Relaxed surfaces of Li3P (P63/mmc)

Miller indices refer to the conventional cell with roughly a = 4.2 Å, c = 7.5 Å. A slab's termination, or an adsorbate's site, needn't be the most stable one. Unless it was free, the lattice is the bulk crystal's, which may come from another functional.

A (0001) slab (12 Li and 4 P atoms), relaxed in r2SCAN:
16
Lattice="4.2286 0 0 -2.1143 3.662 0 0 0 27.9004" pbc="T T F"
Li 2.114 1.221 7.137
P 0 2.441 8.241
Li 0 0 8.31
Li 2.114 1.221 9.563
Li 0 2.441 10.8
Li 0 0 12.063
P 2.114 1.221 12.067
Li 0 2.441 13.31
Li 2.114 1.221 14.59
Li 0 0 15.838
P 0 2.441 15.833
Li 2.114 1.221 17.1
Li 0 2.441 18.338
Li 0 0 19.59
P 2.114 1.221 19.66
Li 0 2.441 20.763

A (10-10) slab (18 Li and 6 P atoms), relaxed in r2SCAN:
24
Lattice="4.2286 0 0 0 7.5573 0 0 0 25.0461" pbc="T T F"
Li 0 1.889 7.115
P 2.114 1.889 8.314
Li 2.114 4.343 8.33
Li 2.114 6.993 8.33
P 0 5.668 9.326
Li 0 0.639 9.498
Li 0 3.14 9.498
Li 2.114 5.668 10.631
Li 2.114 1.889 10.745
Li 0 4.414 11.893
Li 0 6.922 11.893
P 0 1.889 11.968
P 2.114 5.668 13.078
Li 2.114 0.636 13.153
Li 2.114 3.143 13.153
Li 0 5.668 14.301
Li 0 1.889 14.415
Li 2.114 4.417 15.548
Li 2.114 6.919 15.548
P 2.114 1.889 15.72
Li 0 0.565 16.716
Li 0 3.214 16.716
P 0 5.668 16.732
Li 2.114 5.668 17.931
